Relaxed structures from a DFT study of an ordered alloy with Mg on 1 of 8 Ga sites in GaAs (F-43m); neutral Ga7MgAs8 cell of symmetry F-43m, in shear on (111) along [11-2]

They can include metastable forms, forms that only their symmetry keeps from distorting, and reference structures, such as a clean host or a free molecule. Many lattices were held, and may come from another functional.

The crystal with its guest (Ga7MgAs8), relaxed in RPBE with its shear strain held at 31.5% and its other strains free:
{"group": "Cm", "cell": {"a": 13.428, "b": 8.57, "c": 9.422, "beta": 134.42}, "sites": [["As", "2a", 0.3803, 0.5, 0.6115], ["As", "2a", 0.3805, 0.5, 0.1494], ["As", "2a", 0.3823, 0, 0.628], ["As", "2a", 0.3829, 0, 0.1375], ["As", "4b", 0.1149, 0.245, 0.1151], ["As", "4b", 0.1444, 0.2521, 0.6445], ["Ga", "2a", 0.0036, 0.5, 0.5038], ["Ga", "2a", 0.004, 0.5, 0.0041], ["Ga", "2a", 0.0053, 0, 0.5051], ["Ga", "4b", 0.2466, 0.2501, 0.484], ["Ga", "4b", 0.2469, 0.2499, 0.0091], ["Mg", "2a", 0.4555, 0.5, 0.9552]]}

The crystal with its guest (Ga7MgAs8), relaxed in RPBE with its shear strain held at 30.21% and its other strains free:
{"group": "Cm", "cell": {"a": 13.436, "b": 8.581, "c": 9.37, "beta": 133.97}, "sites": [["As", "2a", 0.3797, 0.5, 0.6125], ["As", "2a", 0.38, 0.5, 0.1472], ["As", "2a", 0.3812, 0, 0.6278], ["As", "2a", 0.3815, 0, 0.1355], ["As", "4b", 0.1172, 0.247, 0.1175], ["As", "4b", 0.1413, 0.2516, 0.6415], ["Ga", "2a", 0.0028, 0.5, 0.5028], ["Ga", "2a", 0.0031, 0, 0.5028], ["Ga", "2a", 0.0037, 0.5, 0.0036], ["Ga", "4b", 0.2469, 0.2504, 0.4861], ["Ga", "4b", 0.247, 0.2503, 0.0075], ["Mg", "2a", 0.4632, 0.5, 0.9627]]}
